Relaxed structures from a DFT study of a vacancy of O in ZrO2 (P21/c)

They can include metastable forms and reference structures, such as a clean host or a free molecule. Learned potentials proposed many of the starting structures, and made any amorphous part.

A periodic cell (O95Zr48, charge +2), relaxed in r2SCAN:
143
Lattice="-4.2817 -10.4501 -5.2588 4.2817 -10.4501 5.2588 -11.1779 5.2251 5.2588" pbc="T T T"
Zr -3.375 -10.24 -3.739
O -4.959 -9.132 -2.746
O -4.48 -11.811 -2.518
O -4.481 -6.589 -2.524
O -2.653 -14.811 -1.807
O -7.811 -9.62 -1.784
O -2.61 -9.555 -1.826
O -2.642 -4.35 -1.799
Zr -6.073 -5.457 -1.56
Zr -6.061 -10.679 -1.547
Zr -3.802 -13.27 -1.103
Zr -8.985 -8.056 -1.105
Zr -3.813 -8.079 -1.12
O -7.225 -12.32 -0.926
O -2.071 -17.437 -0.82
O -2.092 -12.175 -0.807
O -7.249 -6.985 -0.831
O -12.415 -6.918 -0.784
O -2.132 -6.909 -0.748
O -0.232 -19.635 -0.115
O -5.376 -14.452 -0.126
O -0.246 -14.402 -0.111
O -10.556 -9.187 -0.105
O -5.387 -9.196 -0.127
O -0.26 -9.16 -0.111
O -10.517 -3.95 -0.113
O -5.413 -3.974 -0.117
O -0.238 -3.946 -0.114
O -4.959 -11.74 0.112
O -10.057 -6.495 0.117
O -4.937 -6.518 0.068
O -3.076 -13.921 0.822
O -8.231 -8.711 0.825
O -3.077 -8.692 0.824
O -13.348 -3.522 0.787
O -8.172 -3.496 0.82
O -3.088 -3.513 0.885
Zr -1.318 -18.08 1.1
Zr -6.486 -12.882 1.078
Zr -1.339 -12.845 1.109
Zr -11.636 -7.602 1.108
Zr -6.512 -7.647 1.094
Zr -1.349 -7.622 1.102
Zr -11.645 -2.391 1.105
Zr -6.482 -2.372 1.096
Zr -1.353 -2.404 1.109
Zr -4.286 -5.108 1.386
Zr -4.238 -15.452 1.539
Zr 0.9 -15.459 1.532
Zr -4.259 -10.236 1.525
Zr 0.892 -10.247 1.525
Zr -9.388 -5 1.526
Zr 0.918 -4.983 1.506
Zr -4.26 0.223 1.533
Zr -9.417 -10.215 1.553
O -2.519 -16.55 1.8
O -7.712 -11.4 1.778
O -2.534 -11.325 1.822
O -12.832 -6.113 1.838
O -7.625 -6.068 1.807
O -7.699 -0.873 1.807
O -2.524 -0.862 1.797
O -2.552 -6.02 1.955
O -5.828 -14.323 2.499
O -0.679 -14.337 2.516
O -10.986 -9.098 2.529
O -5.833 -9.113 2.503
O -0.672 -9.113 2.513
O -10.958 -3.881 2.519
O -0.706 -3.911 2.529
O -5.837 1.367 2.518
O -5.48 -3.914 2.636
O -5.352 -17.003 2.742
O -10.517 -11.792 2.744
O -5.35 -11.791 2.742
O -10.482 -6.559 2.746
O -5.314 -6.57 2.719
O -5.407 -1.309 2.742
O -0.202 -11.803 2.751
O -0.162 -6.607 2.755
O -10.503 -1.335 2.75
O -3.503 -14.795 3.439
O -8.607 -14.72 3.363
O -8.641 -9.571 3.422
O -3.482 -9.535 3.427
O -8.602 -4.313 3.434
O -8.664 0.916 3.415
O 1.654 -9.617 3.453
Zr -6.927 -15.889 3.732
Zr -12.084 -10.668 3.745
Zr -6.921 -10.682 3.723
Zr -1.771 -10.66 3.729
Zr -6.913 -5.454 3.743
Zr -12.068 -5.442 3.732
Zr -12.081 -0.213 3.737
Zr -6.982 -0.174 3.719
Zr -1.563 -5.537 3.775
Zr -4.677 -8.049 4.148
Zr -9.84 -13.277 4.155
Zr -4.686 -13.274 4.159
Zr 0.46 -13.281 4.161
Zr -9.843 -8.059 4.158
Zr 0.509 -8.117 4.173
Zr -9.842 -2.823 4.152
Zr -9.852 2.417 4.157
Zr -4.812 -2.664 4.252
O -8.106 -6.955 4.431
O -8.123 -12.161 4.462
O -2.956 -12.171 4.473
O 2.19 -12.214 4.453
O -2.993 -6.807 4.484
O -8.119 -1.717 4.461
O -6.253 -9.179 5.124
O -1.111 -9.184 5.145
O -6.305 -3.932 5.17
O -10.934 -11.715 5.376
O -5.787 -11.719 5.372
O -0.628 -11.726 5.384
O -10.937 -6.49 5.372
O -5.786 -6.487 5.363
O -0.583 -6.533 5.377
O -10.954 -1.262 5.385
O -5.794 -1.269 5.381
O -10.945 3.954 5.374
O -3.85 -3.667 5.849
O -3.919 -8.715 6.039
O -9.083 -8.728 6.06
O 1.225 -8.724 6.089
O -9.117 -3.483 6.088
O -9.081 1.737 6.065
Zr -7.368 -7.62 6.356
Zr -2.219 -7.604 6.372
Zr -7.413 -2.406 6.395
Zr -5.14 -10.219 6.764
Zr -5.13 -5.014 6.78
O -8.566 -11.353 7.105
O -8.551 -6.11 7.073
O -3.427 -6.145 7.122
O -8.558 -0.862 7.079
O -6.714 -9.102 7.764
O -6.702 -3.889 7.782
O -6.217 -6.563 7.999
Zr -7.79 -5.461 8.997

A periodic cell (O95Zr48, charge +1, net moment 1 μB), relaxed in r2SCAN:
143
Lattice="-4.2817 -10.4501 -5.2588 4.2817 -10.4501 5.2588 -11.1779 5.2251 5.2588" pbc="T T T"
Zr -3.379 -10.233 -3.735
O -4.959 -9.116 -2.746
O -4.479 -11.8 -2.515
O -4.481 -6.577 -2.517
O -2.639 -14.803 -1.813
O -7.799 -9.599 -1.797
O -2.621 -9.566 -1.819
O -2.639 -4.352 -1.799
Zr -6.057 -10.672 -1.538
Zr -6.064 -5.449 -1.541
Zr -3.811 -13.277 -1.105
Zr -8.977 -8.056 -1.103
Zr -3.815 -8.066 -1.11
O -7.224 -12.269 -0.889
O -2.081 -17.422 -0.819
O -2.09 -12.182 -0.811
O -7.243 -6.973 -0.823
O -12.404 -6.942 -0.798
O -2.105 -6.94 -0.786
O -0.237 -19.632 -0.117
O -5.393 -14.423 -0.128
O -0.245 -14.405 -0.114
O -10.549 -9.193 -0.109
O -5.391 -9.188 -0.121
O -0.246 -9.172 -0.114
O -10.53 -3.954 -0.114
O -5.406 -3.962 -0.119
O -0.241 -3.951 -0.113
O -4.936 -11.726 0.114
O -10.062 -6.496 0.118
O -4.92 -6.506 0.1
O -3.075 -13.928 0.817
O -8.224 -8.71 0.821
O -3.071 -8.702 0.82
O -13.361 -3.503 0.801
O -8.192 -3.492 0.819
O -3.087 -3.487 0.872
Zr -1.329 -18.071 1.101
Zr -6.483 -12.863 1.087
Zr -1.34 -12.843 1.106
Zr -11.64 -7.61 1.108
Zr -6.499 -7.629 1.099
Zr -1.343 -7.616 1.104
Zr -11.644 -2.391 1.104
Zr -6.48 -2.384 1.102
Zr -1.345 -2.395 1.111
Zr -4.248 -15.454 1.529
Zr 0.898 -15.457 1.531
Zr -9.408 -10.226 1.536
Zr -4.256 -10.231 1.525
Zr 0.896 -10.237 1.527
Zr -4.265 -5.055 1.462
Zr -9.397 -5.001 1.526
Zr 0.908 -4.994 1.518
Zr -4.256 0.227 1.528
O -2.521 -16.546 1.806
O -7.691 -11.364 1.791
O -2.528 -11.323 1.818
O -12.83 -6.106 1.826
O -7.65 -6.082 1.811
O -7.685 -0.876 1.811
O -2.518 -0.854 1.798
O -2.533 -6.063 1.875
O -5.829 -14.326 2.504
O -0.678 -14.333 2.514
O -10.983 -9.103 2.52
O -5.832 -9.107 2.509
O -0.674 -9.106 2.513
O -10.97 -3.88 2.516
O -0.689 -3.891 2.519
O -5.833 1.36 2.516
O -5.657 -3.877 2.569
O -5.35 -17.01 2.745
O -10.508 -11.794 2.74
O -5.348 -11.792 2.744
O -10.492 -6.564 2.747
O -5.334 -6.564 2.741
O -0.191 -6.581 2.75
O -10.502 -1.34 2.748
O -5.372 -1.318 2.743
O -0.2 -11.798 2.75
O -8.631 -14.76 3.405
O -3.504 -14.798 3.441
O -8.648 -9.575 3.431
O -3.491 -9.551 3.436
O -8.627 -4.33 3.438
O -8.657 0.894 3.43
O 1.65 -9.593 3.451
Zr -6.926 -15.893 3.734
Zr -12.081 -10.669 3.736
Zr -6.923 -10.678 3.727
Zr -1.773 -10.664 3.732
Zr -6.924 -5.455 3.741
Zr -1.685 -5.485 3.746
Zr -12.074 -5.443 3.733
Zr -12.08 -0.216 3.736
Zr -6.95 -0.199 3.724
Zr -9.842 -13.28 4.154
Zr -4.684 -13.278 4.157
Zr 0.459 -13.28 4.161
Zr -9.845 -8.061 4.156
Zr -4.689 -8.056 4.154
Zr 0.482 -8.079 4.163
Zr -9.842 -2.828 4.155
Zr -4.752 -2.755 4.19
Zr -9.847 2.403 4.158
O 2.191 -12.205 4.45
O -8.112 -6.961 4.439
O -8.117 -12.175 4.452
O -2.957 -12.179 4.457
O -2.997 -6.869 4.466
O -8.111 -1.728 4.453
O -6.263 -9.184 5.135
O -1.115 -9.178 5.142
O -6.28 -3.953 5.149
O -10.936 -11.716 5.374
O -5.785 -11.72 5.374
O -0.63 -11.718 5.38
O -10.939 -6.492 5.376
O -5.792 -6.496 5.375
O -0.619 -6.507 5.374
O -10.943 -1.265 5.38
O -5.768 -1.289 5.367
O -10.942 3.956 5.377
O -3.887 -3.585 5.954
O -9.089 -8.721 6.068
O -3.927 -8.717 6.054
O 1.215 -8.707 6.083
O -9.099 -3.487 6.08
O -9.086 1.736 6.07
Zr -7.368 -7.621 6.364
Zr -2.214 -7.608 6.367
Zr -7.383 -2.4 6.374
Zr -5.13 -10.226 6.776
Zr -5.128 -5.014 6.783
O -8.557 -11.336 7.089
O -8.551 -6.105 7.076
O -3.413 -6.126 7.103
O -8.552 -0.871 7.074
O -6.706 -9.105 7.77
O -6.7 -3.886 7.774
O -6.221 -6.567 8.006
Zr -7.797 -5.453 8.996

A periodic cell (O95Zr48), relaxed in r2SCAN:
143
Lattice="-4.2817 -10.4501 -5.2588 4.2817 -10.4501 5.2588 -11.1779 5.2251 5.2588" pbc="T T T"
Zr -3.385 -10.23 -3.732
O -4.958 -9.105 -2.743
O -4.475 -11.796 -2.513
O -4.479 -6.568 -2.512
O -2.627 -14.796 -1.815
O -7.784 -9.594 -1.809
O -2.632 -9.579 -1.806
O -2.632 -4.352 -1.815
Zr -6.048 -10.676 -1.525
Zr -6.052 -5.445 -1.523
Zr -3.817 -13.285 -1.103
Zr -8.958 -8.071 -1.112
Zr -3.817 -8.057 -1.1
O -2.091 -17.41 -0.809
O -7.236 -12.195 -0.817
O -2.085 -12.188 -0.817
O -12.372 -6.968 -0.809
O -2.087 -6.963 -0.816
O -7.256 -6.948 -0.802
O -0.244 -19.631 -0.115
O -5.392 -14.408 -0.112
O -0.239 -14.405 -0.115
O -10.542 -9.153 -0.116
O -5.398 -9.181 -0.115
O -0.243 -9.182 -0.115
O -10.513 -4.024 -0.101
O -5.392 -3.956 -0.116
O -0.251 -3.954 -0.119
O -4.911 -11.719 0.118
O -4.915 -6.493 0.116
O -3.064 -13.941 0.817
O -8.224 -8.702 0.824
O -3.07 -8.707 0.82
O -13.375 -3.486 0.821
O -8.215 -3.473 0.823
O -3.068 -3.485 0.817
Zr -1.338 -18.066 1.105
Zr -6.489 -12.842 1.107
Zr -1.334 -12.84 1.098
Zr -11.637 -7.607 1.11
Zr -6.491 -7.612 1.109
Zr -1.339 -7.616 1.107
Zr -11.652 -2.39 1.109
Zr -6.488 -2.392 1.104
Zr -1.335 -2.395 1.101
Zr 0.898 -15.452 1.526
Zr -4.254 -15.448 1.538
Zr -9.404 -10.224 1.53
Zr -4.254 -10.229 1.527
Zr 0.901 -10.228 1.523
Zr -9.417 -4.996 1.535
Zr -4.252 -5.004 1.528
Zr 0.902 -5 1.527
Zr -4.25 0.214 1.521
O -2.532 -16.556 1.825
O -7.672 -11.32 1.813
O -2.521 -11.322 1.808
O -12.836 -6.096 1.817
O -7.682 -6.093 1.807
O -2.523 -6.096 1.815
O -7.671 -0.869 1.814
O -2.518 -0.874 1.811
O -5.826 -14.321 2.518
O -0.677 -14.33 2.512
O -10.975 -9.114 2.523
O -5.83 -9.105 2.516
O -0.676 -9.106 2.512
O -10.988 -3.873 2.518
O -5.829 -3.88 2.515
O -0.677 -3.881 2.516
O -5.823 1.342 2.508
O -10.501 -11.797 2.746
O -5.345 -11.791 2.75
O -0.193 -11.795 2.736
O -10.489 -6.573 2.698
O -5.352 -6.569 2.745
O -5.347 -1.345 2.746
O -5.359 -17.012 2.815
O -0.201 -6.57 2.759
O -10.503 -1.341 2.75
O -3.493 -14.792 3.446
O -3.502 -9.577 3.444
O 1.648 -9.577 3.447
O -8.648 0.879 3.438
O -8.683 -14.81 3.453
O -8.652 -9.585 3.454
O -8.668 -4.361 3.466
O -3.504 -4.353 3.45
Zr -6.94 -15.893 3.746
Zr -12.078 -10.669 3.732
Zr -6.922 -10.676 3.734
Zr -1.77 -10.668 3.729
Zr -12.08 -5.443 3.724
Zr -6.931 -5.443 3.732
Zr -1.774 -5.447 3.741
Zr -12.079 -0.217 3.736
Zr -6.922 -0.213 3.733
Zr -9.848 -13.284 4.154
Zr -4.679 -13.285 4.162
Zr 0.465 -13.281 4.154
Zr -9.838 -8.06 4.151
Zr -4.689 -8.059 4.155
Zr 0.464 -8.059 4.161
Zr -9.843 -2.828 4.162
Zr -4.687 -2.832 4.158
Zr -9.832 2.39 4.161
O -8.1 -12.209 4.438
O -2.955 -12.187 4.44
O 2.195 -12.189 4.439
O -8.108 -6.973 4.435
O -2.956 -6.971 4.441
O -8.111 -1.734 4.441
O -6.262 -9.191 5.145
O -1.111 -9.184 5.141
O -6.266 -3.954 5.142
O -10.939 -11.716 5.377
O -5.786 -11.734 5.38
O -0.627 -11.719 5.37
O -10.931 -6.492 5.356
O -5.788 -6.494 5.373
O -0.639 -6.496 5.403
O -10.941 -1.266 5.38
O -5.786 -1.254 5.375
O -10.936 3.958 5.374
O -9.092 -8.711 6.073
O -3.937 -8.716 6.071
O 1.215 -8.713 6.08
O -9.096 -3.477 6.081
O -3.942 -3.481 6.082
O -9.1 1.724 6.057
Zr -7.36 -7.619 6.363
Zr -2.219 -7.617 6.372
Zr -7.361 -2.389 6.362
Zr -5.124 -10.235 6.786
Zr -5.128 -5.006 6.786
O -8.545 -11.324 7.068
O -8.546 -6.097 7.066
O -3.4 -6.104 7.061
O -8.548 -0.875 7.077
O -6.697 -9.106 7.774
O -6.712 -3.879 7.769
O -6.221 -6.57 8.004
Zr -7.796 -5.445 8.99
